Relaxed surfaces of LuLaTeO6 (P212121)

Miller indices refer to the conventional cell with roughly a = 9.2 Å, b = 5.4 Å, c = 10.1 Å. A slab's termination, or an adsorbate's site, needn't be the most stable one. Unless it was free, the lattice is the bulk crystal's, which may come from another functional.

A (001) slab (8 La, 8 Lu, 48 O and 8 Te atoms), relaxed in r2SCAN with the first 42 atoms held:
72
Lattice="5.4106 0 0 0 9.2417 0 0 0 35.9077" pbc="T T F"
O 2.44 8.284 12.053
O 3.174 2.76 12.443
O 4.979 1.098 12.862
O 3.137 5.719 12.963
O 4.941 7.381 13.382
O 0.265 3.663 13.772
Te 4.214 2.43 14.01
La 1.192 8.979 13.973
O 2.818 1.347 14.797
O 3.398 3.842 15.044
Lu 4.139 5.964 14.971
O 5.345 1.692 15.427
O 2.639 7.55 15.439
O 0.693 5.4 15.822
Lu 1.433 3.278 15.895
O 0.112 7.894 16.069
La 3.897 0.263 16.893
Te 1.508 6.811 16.857
O 2.971 5.578 17.095
O 2.236 1.861 17.484
O 0.431 3.523 17.903
O 2.274 8.144 18.005
O 0.469 6.482 18.424
O 5.145 0.957 18.813
La 4.219 4.883 19.014
Te 1.197 2.19 19.051
O 2.593 3.274 19.839
Lu 1.272 7.898 20.012
O 2.012 0.779 20.086
O 0.066 2.929 20.469
O 2.771 6.313 20.48
Lu 3.977 1.343 20.937
O 4.718 8.463 20.864
O 5.298 5.968 21.111
La 1.514 4.358 21.935
Te 3.902 7.051 21.898
O 2.44 8.284 22.136
O 3.174 2.76 22.526
O 4.979 1.098 22.945
O 3.137 5.719 23.046
O 4.941 7.381 23.465
O 0.265 3.663 23.855
O 0.809 3.296 7.747
O 0.408 6.599 8.411
La 4.554 5.012 8.87
O 5.26 0.862 8.974
Te 1.216 2.128 9.097
O 2.298 0.59 9.553
O 2.719 3.105 9.782
Lu 1.153 7.859 9.864
O 2.842 6.349 10.319
O 0.131 2.98 10.44
Lu 3.998 1.327 10.813
O 4.763 8.463 10.869
O 5.326 5.951 11.069
Te 3.897 7.055 11.812
La 1.559 4.374 11.897
La 1.147 8.995 24.011
Te 4.218 2.434 24.096
O 2.79 1.33 24.838
O 3.353 3.842 25.038
Lu 4.118 5.948 25.095
O 2.574 7.601 25.467
O 5.274 1.728 25.589
Lu 1.552 3.238 26.043
O 5.397 7.726 26.125
O 0.407 5.211 26.354
Te 1.49 6.749 26.81
O 2.856 5.483 26.934
La 3.562 0.391 27.038
O 2.298 1.978 27.497
O 1.897 7.916 28.161

A (102) slab (12 La, 12 Lu, 72 O and 12 Te atoms), relaxed in r2SCAN with the first 42 atoms held:
108
Lattice="5.4106 0 0 0 21.0547 0 0 0 29.8748" pbc="T T F"
O 2.274 1.426 12.243
O 4.941 11.083 12.246
Lu 1.433 6.278 12.487
Lu 4.139 9.079 12.962
O 2.236 4.273 13.203
O 4.979 13.93 13.206
O 0.693 8.176 13.439
La 1.192 12.203 13.53
O 2.771 19.688 13.54
O 3.174 15.59 13.634
Lu 1.272 0.249 13.888
O 5.145 2.843 13.937
La 1.514 17.276 13.881
O 5.298 19.084 13.928
O 2.639 10.246 14.132
O 0.431 5.531 14.367
O 2.971 7.723 14.642
Te 1.197 3.812 14.737
O 4.718 0.337 14.906
O 0.112 10.247 14.85
Te 4.214 14.55 14.852
O 2.012 2.077 14.969
Te 1.508 8.919 15.023
O 2.818 13.222 15.024
Te 3.902 19.657 15.138
O 0.265 15.746 15.233
O 3.137 17.938 15.508
O 5.345 13.223 15.743
O 2.593 4.385 15.947
O 2.44 20.626 15.937
Lu 3.977 2.165 15.986
La 4.219 6.193 15.994
O 0.469 7.879 16.241
O 0.066 3.781 16.335
La 3.897 11.266 16.345
O 3.398 15.293 16.436
O 2.274 9.539 16.669
O 4.941 19.196 16.672
Lu 1.433 14.391 16.913
Lu 4.139 17.192 17.388
O 4.979 0.988 17.631
O 2.236 12.386 17.629
O 5.098 2.9 7.86
Lu 4.419 1.273 8.821
O 5.153 6.048 8.814
O 0.78 0.105 9.047
La 1.03 4.142 9.028
O 2.723 11.659 9.156
O 3.15 7.715 9.304
La 1.478 9.165 9.524
O 5.391 11.073 9.572
O 2.645 2.226 9.736
Lu 1.235 13.136 9.744
O 5.274 15.459 9.663
O 0.685 18.224 9.682
O 2.316 15.076 10.043
O 3.189 20.769 10.256
Te 4.203 6.552 10.353
Te 1.165 16.605 10.354
O 0.119 2.119 10.543
O 2.843 5.177 10.48
Te 1.609 0.784 10.579
O 4.716 13.254 10.609
Te 3.894 11.54 10.682
O 0.206 7.807 10.888
O 3.014 9.912 11.145
O 5.339 5.191 11.298
O 2.667 17.179 11.43
O 2.412 12.659 11.53
La 4.296 19.176 11.486
Lu 3.96 15.091 11.553
O 0.624 20.675 11.776
La 3.877 3.266 11.897
O 0.101 16.68 11.948
O 3.383 7.192 12.018
O 2.806 6.789 17.927
O 0.678 16.277 17.856
La 1.172 20.203 17.978
O 3.33 2.794 18.099
Lu 1.255 8.378 18.321
O 5.118 10.81 18.345
La 1.59 4.293 18.389
O 5.372 6.29 18.444
O 2.633 18.278 18.577
O 0.308 13.557 18.73
O 2.911 15.662 18.986
Te 1.189 11.929 19.193
O 2.824 0.296 19.332
Te 4.315 1.63 19.296
O 2.01 10.215 19.266
O 0.137 18.292 19.395
Te 3.87 6.864 19.521
Te 1.497 16.917 19.522
O 0.484 2.7 19.619
O 5.021 8.393 19.832
O 5.35 0.189 20.138
Lu 3.941 10.333 20.13
O 3.391 5.246 20.193
O 2.569 8.01 20.212
O 2.685 12.396 20.303
La 4.183 14.305 20.35
O 0.444 15.754 20.57
O 0.018 11.81 20.719
O 3.485 2.31 20.827
La 3.735 19.327 20.846
Lu 1.713 1.141 21.054
O 2.448 17.421 21.06
O 2.393 20.569 22.015

A (013) slab (16 La, 16 Lu, 96 O and 16 Te atoms), relaxed in r2SCAN with the first 54 atoms held:
144
Lattice="9.2417 0 0 0 19.1085 0 0 0 27.3076" pbc="T T F"
Te 2.19 11.415 11.649
O 7.381 0.646 11.664
O 1.347 3.197 11.745
Te 2.43 1.596 11.813
Lu 3.278 4.953 11.948
Lu 1.343 14.644 11.863
O 8.284 16.582 12.07
O 7.55 3.687 12.196
O 8.463 13.976 12.191
O 3.842 2.834 12.262
O 2.929 13.123 12.256
O 3.663 0.228 12.382
Lu 7.898 11.858 12.505
Lu 5.964 2.167 12.59
Te 7.051 15.215 12.64
O 5.968 13.613 12.707
Te 6.811 5.396 12.804
O 2.76 16.164 12.789
O 0.779 11.268 12.958
La 8.979 18.656 13.042
O 3.523 6.863 13.124
O 3.274 10.644 13.054
La 4.883 8.828 13.212
O 5.719 16.471 13.211
O 0.957 7.935 13.53
O 1.692 1.383 13.614
O 6.482 7.106 13.587
O 1.861 5.109 13.721
O 6.313 10.831 13.693
O 5.578 4.279 13.778
La 0.263 3.387 14.095
O 1.098 14.852 14.097
O 8.144 5.351 14.183
O 5.4 0.947 14.35
O 7.894 1.57 14.253
La 4.358 12.667 14.265
Te 2.19 6.819 14.504
O 7.381 15.159 14.519
O 1.347 17.71 14.6
Lu 1.343 10.048 14.718
Te 2.43 16.108 14.668
Lu 3.278 0.357 14.803
O 8.284 11.986 14.925
O 8.463 9.38 15.046
O 2.929 8.527 15.111
O 3.842 17.347 15.117
O 7.55 18.2 15.051
O 3.663 14.741 15.237
Lu 7.898 7.262 15.36
Lu 5.964 16.679 15.445
Te 7.051 10.619 15.495
O 5.968 9.017 15.562
O 2.76 11.568 15.644
Te 6.811 0.8 15.659
O 1.256 17.325 7.699
O 1.667 14.495 7.792
O 6.381 1.138 8.105
O 1.276 5.221 8.155
O 5.458 10.193 8.563
La 5.044 3.042 8.699
O 8.184 10.874 8.742
La 8.966 13.063 8.7
O 7.312 14.46 8.8
Te 1.944 16.01 8.821
O 4.186 7.142 8.86
O 6.742 4.652 8.997
O 1.803 7.97 9.003
Te 2.488 6.223 9.091
Lu 1.227 0.102 9.186
O 8.488 18.395 9.314
O 7.494 8.229 9.4
O 8.665 1.825 9.468
Lu 3.683 9.368 9.496
O 3.591 4.748 9.634
Te 7.13 0.622 9.744
Lu 7.66 16.393 9.725
Lu 6.155 6.552 9.754
Te 6.882 10.018 9.789
O 2.554 17.574 9.803
O 2.787 1.599 9.898
O 6.082 18.103 9.908
La 8.862 4.049 10.036
O 3.221 15.13 9.985
O 0.504 15.596 9.984
O 3.52 11.495 10.241
La 5.025 13.422 10.254
O 5.829 1.985 10.428
O 6.543 11.765 10.654
O 0.935 12.546 10.697
O 1.697 6.044 10.813
O 5.343 8.954 10.837
O 1.94 9.683 10.921
O 6.135 15.473 10.935
La 0.213 8.074 11.148
O 1.109 0.293 11.311
O 7.882 6.138 11.332
O 7.982 9.884 11.397
La 4.358 17.305 11.368
O 5.371 5.606 11.532
O 0.751 6.609 15.776
O 3.361 2.331 15.91
La 8.979 14.018 15.939
O 3.261 6.076 15.976
O 5.73 11.921 15.997
La 4.834 4.141 16.159
O 6.561 2.531 16.387
O 1.515 15.85 16.373
O 0.722 3.26 16.471
O 6.318 6.171 16.494
O 5.556 18.777 16.61
O 1.922 0.449 16.654
O 1.209 10.229 16.879
O 8.14 0.719 17.066
La 0.404 17.901 17.053
La 4.241 8.166 17.272
O 5.125 15.727 17.323
O 7.842 16.193 17.323
O 7.408 10.615 17.409
O 1.461 13.22 17.4
Te 2.261 2.197 17.519
O 7.175 13.749 17.505
Lu 1.534 5.663 17.554
Te 2.509 11.592 17.564
Lu 3.039 14.93 17.583
O 8.212 7.467 17.674
Lu 8.304 2.846 17.812
O 4.044 10.389 17.84
O 2.873 3.986 17.908
O 3.867 12.928 17.994
Lu 5.848 12.113 18.122
Te 7.109 5.992 18.217
O 6.424 4.244 18.304
O 2.121 7.563 18.31
O 8.807 5.073 18.447
Te 6.565 15.313 18.487
O 2.691 16.863 18.508
O 3.563 1.341 18.565
La 0.423 9.172 18.609
La 4.345 18.26 18.607
O 0.837 2.021 18.745
O 5.897 6.993 19.152
O 1.76 11.077 19.202
O 6.288 16.828 19.516
O 5.877 13.998 19.609
